Relaxed structures: P4132 Nb3Al2C(110) on P42/mnm MnF2(110)

1 cell of Nb3Al2C(110) on 3 of MnF2(110), with [001] along [1-10]; the film is strained by −1.5% and −3.4% in the plane and +1.6% along its normal. The learned potential PET-MAD placed the film on the substrate, for up to three pairs of terminations. DFT then relaxed up to 6 Å on each side of the interface, with the rest of the substrate held and the rest of the film rigid, and the same atoms of each slab alone.

The interface (24 Al, 12 C, 72 F, 36 Mn and 36 Nb atoms), relaxed in r2SCAN+rVV10:
180
Lattice="0 6.8383 0 -9.869 0 0 0 0 48" pbc="T T F"
F -6.579 0 6.525
F -3.29 0 6.525
F 0 0 6.525
Mn -8.224 0 7.865
Mn -4.935 0 7.865
Mn -1.645 0 7.865
F -8.224 2.078 7.865
F -4.935 2.078 7.865
F -1.645 2.078 7.865
Mn -6.579 3.419 7.865
Mn -3.29 3.419 7.865
Mn 0 3.419 7.865
F -8.224 4.76 7.865
F -4.935 4.76 7.865
F -1.645 4.76 7.865
F -6.579 0 9.206
F -3.29 0 9.206
F 0 0 9.206
F -6.579 3.419 9.944
F -3.29 3.419 9.944
F 0 3.419 9.944
Mn -6.579 0 11.284
Mn -3.29 0 11.284
Mn 0 0 11.284
F -8.224 1.341 11.284
F -4.935 1.341 11.284
F -1.645 1.341 11.284
Mn -8.224 3.419 11.284
Mn -4.935 3.419 11.284
Mn -1.645 3.419 11.284
F -8.224 5.498 11.284
F -4.935 5.498 11.284
F -1.645 5.498 11.284
F -6.579 3.419 12.625
F -3.29 3.419 12.625
F 0 3.419 12.625
F -6.579 0 13.363
F -3.29 0 13.363
F 0 0 13.363
Mn -8.224 0 14.704
Mn -4.935 0 14.704
Mn -1.645 0 14.704
F -8.224 2.078 14.704
F -4.935 2.078 14.704
F -1.645 2.078 14.704
Mn -6.579 3.419 14.704
Mn -3.29 3.419 14.704
Mn 0 3.419 14.704
F -8.224 4.76 14.704
F -4.935 4.76 14.704
F -1.645 4.76 14.704
F -6.579 0 16.044
F -3.29 0 16.044
F 0 0 16.044
F -6.579 3.419 16.782
F -3.29 3.419 16.782
F 0 3.419 16.782
Mn -6.579 0 18.123
Mn -3.29 0 18.123
Mn 0 0 18.123
F -8.224 1.341 18.123
F -4.935 1.341 18.123
F -1.645 1.341 18.123
Mn -8.224 3.419 18.123
Mn -4.935 3.419 18.123
Mn -1.645 3.419 18.123
F -8.224 5.498 18.123
F -4.935 5.498 18.123
F -1.645 5.498 18.123
F -6.579 3.419 19.464
F -3.29 3.419 19.464
F 0 3.419 19.464
F -6.579 0 20.201
F -3.29 0 20.201
F 0 0 20.201
Mn -9.839 3.358 21.547
Mn -3.302 3.415 21.513
F -8.228 4.723 21.478
F -4.952 4.737 21.461
Mn -4.951 6.818 21.525
Mn -1.624 6.802 21.546
F -8.184 2.034 21.552
F -4.947 2.057 21.596
F -1.66 2.058 21.589
Mn -6.584 3.416 21.593
F -1.613 4.715 21.574
Mn -8.207 6.792 21.556
F -3.31 6.674 22.824
F -6.56 6.633 22.926
F -9.828 6.792 22.872
F -9.735 3.446 23.635
F -3.411 3.558 23.583
F -6.582 3.513 23.712
F -1.602 1.348 24.513
F -4.961 1.189 24.622
Mn -1.635 3.466 24.707
F -8.165 1.422 24.766
F -1.602 5.53 24.782
Mn -3.184 0.063 24.855
F -8.285 5.504 24.873
Mn -9.846 0.075 24.971
Mn -4.966 3.267 24.983
Mn -6.639 6.826 25
Mn -8.276 3.455 25.236
F -4.499 5.373 25.449
F -3.167 2.709 25.999
F -0.291 3.433 26.32
F -6.492 3.659 26.361
Nb -2.644 1.348 27.582
Nb -4.435 6.068 27.565
Al -9.735 0.587 27.684
Al -7.177 6.737 27.678
Al -1.701 5.675 28.235
Al -5.359 1.647 28.339
C -8.42 3.679 28.487
Nb -0.607 3.144 28.633
Nb -6.375 4.191 28.672
Nb -3.501 3.679 29.133
Nb -7.989 1.917 29.539
Nb -8.901 5.42 29.537
C -2.227 1.976 29.576
C -4.755 5.396 29.567
Nb -3.5 0.266 30.112
Nb -0.641 0.818 30.441
Nb -6.365 6.534 30.434
Al -5.433 2.329 30.849
Al -1.58 5.028 30.814
C -8.437 0.251 30.891
Al -9.676 3.295 31.559
Al -7.21 4.058 31.56
Nb -2.641 2.522 31.694
Nb -4.37 4.829 31.683
Nb -7.603 1.418 32.538
Nb -9.28 5.928 32.536
Al -4.739 0.632 32.696
Al -2.265 6.711 32.691
Al -0.488 1.597 33.407
C -3.504 3.674 33.372
Al -6.521 5.753 33.405
Nb -5.574 3.126 33.778
Nb -1.434 4.224 33.782
Nb -8.439 3.675 34.199
C -7.188 1.966 34.665
Nb -3.059 1.966 34.666
C -9.686 5.387 34.668
Nb -3.946 5.383 34.667
Nb -8.438 0.259 35.132
Nb -5.579 0.801 35.548
Nb -1.431 6.548 35.556
Al -0.487 2.331 35.927
Al -6.52 5.017 35.923
C -3.505 0.255 35.96
Al -4.731 3.298 36.649
Al -2.275 4.05 36.65
Nb -7.593 2.508 36.785
Nb -9.281 4.842 36.788
Nb -2.637 1.404 37.63
Nb -4.367 5.944 37.629
Al -7.204 6.725 37.75
Al -9.668 0.624 37.753
C -8.437 3.674 38.422
Al -5.433 1.616 38.516
Al -1.575 5.733 38.519
Nb -0.631 3.11 38.825
Nb -6.374 4.237 38.825
Nb -3.504 3.67 39.215
C -2.269 1.988 39.741
C -4.734 5.358 39.738
Nb -7.967 2.064 39.824
Nb -8.913 5.283 39.823
Nb -3.503 0.253 40.189
Nb -0.619 0.807 40.518
Nb -6.388 6.544 40.509
C -8.437 0.252 40.812
Al -5.364 2.248 41.138
Al -1.638 5.092 41.139
Nb -2.59 2.605 41.711
Al -9.709 3.237 41.701
Al -7.161 4.114 41.697
Nb -4.413 4.737 41.707

The strained slab of P4132 Nb3Al2C(110) alone (24 Al, 12 C and 36 Nb atoms), relaxed in r2SCAN+rVV10:
72
Lattice="0 6.8383 0 -9.869 0 0 0 0 28" pbc="T T F"
Al -9.651 0.583 6.931
Al -7.082 6.565 6.931
Nb -2.546 1.235 6.965
Nb -4.317 5.914 6.965
Al -5.294 1.594 7.508
Al -1.569 5.553 7.508
C -8.366 3.574 7.856
Nb -0.556 3.002 8.122
Nb -6.308 4.145 8.121
Nb -3.432 3.574 8.401
Nb -7.887 1.798 8.835
Nb -8.846 5.349 8.835
C -2.21 1.843 8.929
C -4.654 5.305 8.928
Nb -3.432 0.155 9.436
Nb -0.548 0.726 9.796
Nb -6.316 6.422 9.795
Al -5.356 2.213 10.131
Al -1.508 4.934 10.132
C -8.367 0.155 10.208
Al -9.6 3.208 10.899
Al -7.134 3.94 10.898
Nb -2.567 2.43 11.02
Nb -4.297 4.718 11.02
Nb -7.536 1.321 11.864
Nb -9.199 5.827 11.865
Al -4.665 0.537 12.022
Al -2.198 6.611 12.023
Al -0.416 1.497 12.739
C -3.432 3.573 12.704
Al -6.449 5.652 12.738
Nb -5.502 3.026 13.11
Nb -1.362 4.123 13.114
Nb -8.367 3.575 13.531
C -7.116 1.865 13.997
Nb -2.988 1.865 13.998
C -9.614 5.286 14
Nb -3.874 5.282 13.999
Nb -8.366 0.158 14.464
Nb -5.508 0.701 14.88
Nb -1.359 6.447 14.888
C -3.433 0.155 15.292
Al -0.416 2.23 15.259
Al -6.448 4.917 15.255
Al -4.66 3.197 15.981
Al -2.203 3.949 15.982
Nb -7.522 2.407 16.118
Nb -9.209 4.742 16.12
Nb -2.565 1.303 16.962
Nb -4.295 5.843 16.961
Al -9.597 0.523 17.085
Al -7.133 6.624 17.082
Al -5.362 1.515 17.848
C -8.365 3.573 17.754
Al -1.503 5.633 17.851
Nb -0.559 3.009 18.157
Nb -6.303 4.136 18.157
Nb -3.432 3.569 18.547
C -2.198 1.887 19.073
C -4.662 5.257 19.07
Nb -7.895 1.963 19.156
Nb -8.841 5.182 19.155
Nb -3.431 0.152 19.521
Nb -0.547 0.706 19.85
Nb -6.316 6.443 19.841
C -8.365 0.151 20.145
Al -5.293 2.148 20.471
Al -1.567 4.991 20.471
Nb -2.518 2.504 21.043
Al -9.637 3.137 21.033
Al -7.089 4.013 21.029
Nb -4.341 4.636 21.039

The interface (24 Al, 12 C, 72 F, 36 Mn and 36 Nb atoms), relaxed in r2SCAN+rVV10:
180
Lattice="0 6.8383 0 -9.869 0 0 0 0 50.4" pbc="T T F"
F -6.579 0 7.584
F -3.29 0 7.584
F 0 0 7.584
Mn -8.224 0 8.925
Mn -4.935 0 8.925
Mn -1.645 0 8.925
F -8.224 2.078 8.925
F -4.935 2.078 8.925
F -1.645 2.078 8.925
Mn -6.579 3.419 8.925
Mn -3.29 3.419 8.925
Mn 0 3.419 8.925
F -8.224 4.76 8.925
F -4.935 4.76 8.925
F -1.645 4.76 8.925
F -6.579 0 10.265
F -3.29 0 10.265
F 0 0 10.265
F -6.579 3.419 11.003
F -3.29 3.419 11.003
F 0 3.419 11.003
Mn -6.579 0 12.344
Mn -3.29 0 12.344
Mn 0 0 12.344
F -8.224 1.341 12.344
F -4.935 1.341 12.344
F -1.645 1.341 12.344
Mn -8.224 3.419 12.344
Mn -4.935 3.419 12.344
Mn -1.645 3.419 12.344
F -8.224 5.498 12.344
F -4.935 5.498 12.344
F -1.645 5.498 12.344
F -6.579 3.419 13.684
F -3.29 3.419 13.684
F 0 3.419 13.684
F -6.579 0 14.422
F -3.29 0 14.422
F 0 0 14.422
Mn -8.224 0 15.763
Mn -4.935 0 15.763
Mn -1.645 0 15.763
F -8.224 2.078 15.763
F -4.935 2.078 15.763
F -1.645 2.078 15.763
Mn -6.579 3.419 15.763
Mn -3.29 3.419 15.763
Mn 0 3.419 15.763
F -8.224 4.76 15.763
F -4.935 4.76 15.763
F -1.645 4.76 15.763
F -6.579 0 17.104
F -3.29 0 17.104
F 0 0 17.104
F -6.579 3.419 17.841
F -3.29 3.419 17.841
F 0 3.419 17.841
Mn -6.579 0 19.182
Mn -3.29 0 19.182
Mn 0 0 19.182
F -8.224 1.341 19.182
F -4.935 1.341 19.182
F -1.645 1.341 19.182
Mn -8.224 3.419 19.182
Mn -4.935 3.419 19.182
Mn -1.645 3.419 19.182
F -8.224 5.498 19.182
F -4.935 5.498 19.182
F -1.645 5.498 19.182
F -6.579 3.419 20.523
F -3.29 3.419 20.523
F 0 3.419 20.523
F -6.579 0 21.26
F -3.29 0 21.26
F 0 0 21.26
F -1.673 2.045 22.575
F -4.932 2.091 22.56
Mn -3.29 3.418 22.573
Mn -0.024 3.382 22.554
Mn -6.556 3.453 22.554
F -1.648 4.745 22.559
F -4.907 4.79 22.577
Mn -4.915 0.027 22.663
F -8.203 2.09 22.67
F -8.247 4.744 22.669
Mn -8.224 6.836 22.665
Mn -1.666 6.808 22.663
F -6.544 0.01 23.985
F -0.037 6.825 23.985
F -3.291 0 24.089
F -0.168 3.327 24.607
F -3.29 3.416 24.641
F -6.416 3.503 24.606
Mn -8.226 3.416 25.633
F -8.35 1.373 25.678
F -8.1 5.461 25.678
F -4.896 1.315 25.797
F -1.687 5.518 25.799
Mn -4.876 3.419 26.012
Mn -1.706 3.414 26.016
Mn -6.693 0.182 26.131
Mn -9.758 6.651 26.13
Mn -3.293 6.834 26.28
F -1.381 1.324 26.6
F -5.199 5.51 26.597
F -6.694 3.098 27.127
F -9.757 3.738 27.128
F -3.293 3.416 27.281
C -3.293 0 28.386
Al -6.285 2.037 28.541
Al -0.3 4.801 28.54
Nb -1.191 0.593 28.801
Nb -5.393 6.247 28.804
Nb -8.227 6.838 29.249
C -9.496 1.768 29.588
C -6.957 5.07 29.588
Nb -3.742 1.649 29.662
Nb -2.842 5.19 29.661
Nb -8.227 3.419 30.18
Nb -1.239 2.853 30.588
Nb -5.345 3.986 30.588
C -3.292 3.42 30.864
Al -6.314 1.335 30.962
Al -0.27 5.504 30.962
Al -2.067 0.377 31.635
Al -4.517 6.462 31.636
Nb -9.094 1.157 31.806
Nb -7.358 5.682 31.805
Nb -4.104 2.254 32.624
Nb -2.48 4.585 32.623
Al -6.991 3.046 32.785
Al -9.461 3.792 32.784
C -8.226 0 33.447
Al -1.382 2.075 33.498
Al -5.202 4.764 33.5
Nb -6.157 0.549 33.873
Nb -0.428 6.29 33.87
Nb -3.293 0.001 34.29
Nb -8.669 1.708 34.758
C -4.54 1.712 34.759
Nb -7.782 5.13 34.757
C -2.042 5.129 34.757
Nb -3.292 3.423 35.223
Nb -6.154 2.873 35.647
Nb -0.433 3.965 35.639
Al -1.374 1.343 36.014
Al -5.21 5.495 36.018
C -8.228 3.419 36.052
Al -6.998 0.376 36.741
Al -9.454 6.462 36.741
Nb -4.133 1.16 36.885
Nb -2.448 5.682 36.884
Nb -9.075 2.254 37.711
Nb -7.375 4.584 37.711
Al -2.062 3.04 37.853
Al -4.519 3.798 37.854
C -3.291 -0.001 38.559
Al -6.3 2.073 38.581
Al -0.284 4.766 38.58
Nb -1.227 0.546 38.949
Nb -5.356 6.292 38.948
Nb -8.226 6.835 39.346
C -9.462 1.699 39.828
Nb -3.724 1.738 39.836
C -6.988 5.137 39.828
Nb -2.859 5.098 39.834
Nb -8.225 3.418 40.259
Nb -1.201 2.854 40.736
Nb -5.382 3.982 40.733
Al -6.318 1.326 41.108
Al -0.263 5.506 41.108
C -3.292 3.419 41.166
Al -2.069 0.397 41.87
Nb -9.14 1.121 41.858
Nb -7.311 5.711 41.86
Al -4.513 6.426 41.872
Nb -4.045 2.225 42.677
Nb -2.526 4.596 42.685
Al -6.973 3.059 42.879
Al -9.471 3.777 42.879

The strained slab of P4132 Nb3Al2C(110) alone (24 Al, 12 C and 36 Nb atoms), relaxed in r2SCAN+rVV10:
72
Lattice="0 6.8383 0 -9.869 0 0 0 0 28" pbc="T T F"
Al -6.239 2.092 6.826
Al -0.358 4.739 6.826
C -3.298 6.835 6.838
Nb -1.215 0.502 7.279
Nb -5.381 6.329 7.279
Nb -8.232 6.835 7.577
C -9.507 1.755 7.887
C -6.959 5.077 7.888
Nb -3.739 1.679 7.994
Nb -2.858 5.152 7.993
Nb -8.233 3.415 8.407
Nb -1.245 2.847 8.903
Nb -5.352 3.984 8.904
C -3.298 3.415 9.241
Al -6.323 1.344 9.272
Al -0.273 5.487 9.272
Al -2.067 0.361 9.991
Al -4.53 6.47 9.992
Nb -9.104 1.143 10.106
Nb -7.362 5.688 10.107
Nb -4.122 2.256 10.964
Nb -2.475 4.576 10.963
Al -7.005 3.044 11.095
Al -9.459 3.787 11.093
Al -1.379 2.076 11.828
Al -5.217 4.756 11.829
C -8.232 6.834 11.761
Nb -6.163 0.545 12.198
Nb -0.434 6.286 12.195
Nb -3.299 6.835 12.616
Nb -8.675 1.704 13.084
C -4.546 1.708 13.084
Nb -7.788 5.126 13.082
C -2.048 5.125 13.082
Nb -3.298 3.419 13.548
Nb -6.16 2.869 13.972
Nb -0.439 3.961 13.965
Al -1.38 1.339 14.339
Al -5.216 5.491 14.343
C -8.234 3.415 14.377
Al -7.004 0.372 15.066
Al -9.461 6.458 15.066
Nb -4.139 1.156 15.21
Nb -2.454 5.678 15.209
Nb -9.081 2.25 16.036
Nb -7.381 4.58 16.036
Al -2.068 3.037 16.178
Al -4.525 3.795 16.18
Al -6.306 2.069 16.907
Al -0.29 4.762 16.905
C -3.297 6.834 16.885
Nb -1.233 0.542 17.274
Nb -5.362 6.288 17.273
Nb -8.233 6.831 17.671
C -9.468 1.695 18.153
Nb -3.73 1.735 18.161
C -6.994 5.133 18.154
Nb -2.865 5.094 18.159
Nb -8.231 3.414 18.585
Nb -1.207 2.85 19.061
Nb -5.388 3.978 19.058
Al -6.324 1.322 19.433
Al -0.27 5.502 19.433
C -3.298 3.415 19.491
Al -2.075 0.393 20.195
Nb -9.146 1.117 20.183
Nb -7.317 5.707 20.186
Al -4.519 6.423 20.197
Nb -4.051 2.221 21.002
Nb -2.533 4.592 21.01
Al -6.98 3.055 21.205
Al -9.477 3.773 21.204

The interface (24 Al, 12 C, 72 F, 36 Mn and 36 Nb atoms), relaxed in r2SCAN+rVV10:
180
Lattice="0 6.8383 0 -9.869 0 0 0 0 50.4" pbc="T T F"
F -6.579 0 7.622
F -3.29 0 7.622
F 0 0 7.622
Mn -8.224 0 8.963
Mn -4.935 0 8.963
Mn -1.645 0 8.963
F -8.224 2.078 8.963
F -4.935 2.078 8.963
F -1.645 2.078 8.963
Mn -6.579 3.419 8.963
Mn -3.29 3.419 8.963
Mn 0 3.419 8.963
F -8.224 4.76 8.963
F -4.935 4.76 8.963
F -1.645 4.76 8.963
F -6.579 0 10.304
F -3.29 0 10.304
F 0 0 10.304
F -6.579 3.419 11.041
F -3.29 3.419 11.041
F 0 3.419 11.041
Mn -6.579 0 12.382
Mn -3.29 0 12.382
Mn 0 0 12.382
F -8.224 1.341 12.382
F -4.935 1.341 12.382
F -1.645 1.341 12.382
Mn -8.224 3.419 12.382
Mn -4.935 3.419 12.382
Mn -1.645 3.419 12.382
F -8.224 5.498 12.382
F -4.935 5.498 12.382
F -1.645 5.498 12.382
F -6.579 3.419 13.723
F -3.29 3.419 13.723
F 0 3.419 13.723
F -6.579 0 14.46
F -3.29 0 14.46
F 0 0 14.46
Mn -8.224 0 15.801
Mn -4.935 0 15.801
Mn -1.645 0 15.801
F -8.224 2.078 15.801
F -4.935 2.078 15.801
F -1.645 2.078 15.801
Mn -6.579 3.419 15.801
Mn -3.29 3.419 15.801
Mn 0 3.419 15.801
F -8.224 4.76 15.801
F -4.935 4.76 15.801
F -1.645 4.76 15.801
F -6.579 0 17.142
F -3.29 0 17.142
F 0 0 17.142
F -6.579 3.419 17.88
F -3.29 3.419 17.88
F 0 3.419 17.88
Mn -6.579 0 19.221
Mn -3.29 0 19.221
Mn 0 0 19.221
F -8.224 1.341 19.221
F -4.935 1.341 19.221
F -1.645 1.341 19.221
Mn -8.224 3.419 19.221
Mn -4.935 3.419 19.221
Mn -1.645 3.419 19.221
F -8.224 5.498 19.221
F -4.935 5.498 19.221
F -1.645 5.498 19.221
F -6.579 3.419 20.561
F -3.29 3.419 20.561
F 0 3.419 20.561
F -6.579 0 21.299
F -3.29 0 21.299
F 0 0 21.299
F -1.629 2.066 22.644
Mn -9.868 3.43 22.627
Mn -3.295 3.381 22.605
Mn -6.579 3.461 22.623
F -1.662 4.748 22.633
F -8.232 4.777 22.623
F -4.911 4.76 22.593
Mn -4.94 6.833 22.633
Mn -8.198 0.021 22.695
F -8.211 2.096 22.653
F -4.972 2.075 22.65
Mn -1.649 6.822 22.683
F -3.372 0.054 24.033
F -9.85 6.783 23.966
F -6.498 6.748 24.068
F -3.375 3.423 24.656
F -9.856 3.494 24.718
F -6.53 3.571 24.695
F -8.232 1.344 25.552
F -1.64 5.55 25.594
F -1.601 1.478 25.711
Mn -8.251 3.359 25.991
Mn -4.925 3.448 26.014
Mn -1.663 3.531 25.969
F -8.236 5.425 26.005
Mn -0.018 0.031 26.076
Mn -3.144 0.12 26.106
Mn -6.711 0.01 26.173
F -4.926 1.317 26.334
F -4.944 5.57 26.452
F -6.623 2.99 27.191
F -3.261 3.642 27.241
F -0.162 3.624 27.642
Al -8.831 0.513 28.592
Al -1.591 6.806 28.551
Nb -5.938 1.408 28.687
Nb -4.437 5.902 28.694
Nb -1.109 2.586 29.584
Nb -9.254 4.738 29.572
Al -3.951 3.28 29.703
Al -6.412 4.046 29.729
C -5.196 0.211 30.284
Al -8.201 2.285 30.37
Al -2.17 5.035 30.368
Nb -3.121 0.823 30.727
Nb -7.28 6.49 30.739
Nb -0.262 0.238 31.142
Nb -5.616 1.922 31.642
C -1.5 1.946 31.629
C -8.891 5.358 31.629
Nb -4.767 5.38 31.658
Nb -0.256 3.654 32.112
Nb -3.116 3.118 32.524
Nb -7.262 4.195 32.527
Al -8.212 1.574 32.893
C -5.191 3.649 32.938
Al -2.172 5.735 32.894
Al -3.962 0.613 33.616
Al -6.426 6.698 33.617
Nb -1.11 1.391 33.752
Nb -9.279 5.918 33.753
Nb -6.041 2.494 34.602
Nb -4.346 4.817 34.602
Al -8.897 3.28 34.746
Al -1.485 4.028 34.748
C -0.259 0.235 35.437
Al -3.276 2.313 35.47
Al -7.112 4.996 35.471
Nb -8.058 0.784 35.847
Nb -2.329 6.525 35.843
Nb -5.194 0.236 36.264
C -6.441 1.947 36.733
Nb -0.701 1.943 36.732
Nb -9.683 5.365 36.73
C -3.943 5.364 36.73
Nb -5.193 3.658 37.196
Nb -8.055 3.108 37.62
Nb -2.334 4.2 37.613
Al -3.271 1.579 37.976
C -0.261 3.654 38.026
Al -7.115 5.729 37.978
Al -8.905 0.604 38.708
Al -1.48 6.703 38.706
Nb -6.017 1.383 38.839
Nb -4.369 5.927 38.836
Nb -1.104 2.497 39.687
Nb -9.278 4.812 39.688
Al -3.956 3.289 39.807
Al -6.425 4.02 39.81
Al -8.227 2.314 40.534
Al -2.158 4.996 40.532
C -5.193 0.235 40.587
Nb -3.127 0.793 40.884
Nb -7.261 6.515 40.887
Nb -0.258 0.232 41.398
Nb -5.647 2 41.772
Nb -4.742 5.305 41.771
C -1.544 1.924 41.88
C -8.848 5.38 41.88
Nb -0.255 3.651 42.245
Nb -3.13 3.142 42.547
Nb -7.256 4.175 42.545
Al -8.109 1.541 42.956
C -5.191 3.648 43.014
Al -2.283 5.773 42.958

The strained slab of P4132 Nb3Al2C(110) alone (24 Al, 12 C and 36 Nb atoms), relaxed in r2SCAN+rVV10:
72
Lattice="0 6.8383 0 -9.869 0 0 0 0 28" pbc="T T F"
Al -8.914 0.611 6.758
Al -1.533 6.743 6.759
Nb -5.939 1.44 6.975
Nb -4.508 5.912 6.975
Nb -1.201 2.563 7.804
Nb -9.245 4.791 7.803
Al -3.994 3.291 7.853
Al -6.453 4.062 7.853
C -5.223 0.258 8.508
Al -8.258 2.32 8.542
Al -2.189 5.033 8.542
Nb -3.13 0.837 8.901
Nb -7.317 6.516 8.9
Nb -0.289 0.258 9.379
Nb -5.658 1.95 9.828
C -1.525 1.971 9.835
C -8.922 5.382 9.834
Nb -4.789 5.403 9.828
Nb -0.289 3.676 10.312
Nb -3.154 3.142 10.711
Nb -7.293 4.211 10.711
Al -8.24 1.597 11.086
C -5.223 3.677 11.122
Al -2.206 5.755 11.087
Al -3.994 0.639 11.808
Al -6.453 6.715 11.808
Nb -1.146 1.417 11.953
Nb -9.3 5.936 11.953
Nb -6.072 2.516 12.793
Nb -4.376 4.839 12.793
Al -8.927 3.302 12.937
Al -1.515 4.05 12.939
C -0.289 0.257 13.628
Al -3.307 2.335 13.661
Al -7.142 5.018 13.662
Nb -8.088 0.806 14.038
Nb -2.359 6.547 14.034
Nb -5.224 0.258 14.455
C -6.471 1.969 14.924
Nb -0.731 1.965 14.923
Nb -9.714 5.386 14.921
C -3.973 5.386 14.921
Nb -5.223 3.68 15.387
Nb -8.085 3.13 15.811
Nb -2.365 4.222 15.804
Al -3.301 1.601 16.167
C -0.291 3.676 16.217
Al -7.146 5.751 16.169
Al -8.935 0.626 16.899
Al -1.51 6.725 16.897
Nb -6.047 1.405 17.03
Nb -4.399 5.949 17.027
Nb -1.134 2.518 17.878
Nb -9.309 4.834 17.879
Al -3.987 3.311 17.998
Al -6.456 4.042 18.001
Al -8.258 2.335 18.725
Al -2.188 5.018 18.723
C -5.223 0.257 18.778
Nb -3.158 0.815 19.075
Nb -7.291 6.537 19.078
Nb -0.289 0.254 19.589
Nb -5.677 2.022 19.963
Nb -4.772 5.327 19.962
C -1.574 1.946 20.071
C -8.878 5.402 20.071
Nb -0.286 3.673 20.436
Nb -3.16 3.164 20.738
Nb -7.287 4.196 20.736
Al -8.139 1.563 21.147
Al -2.313 5.795 21.149
C -5.221 3.67 21.205
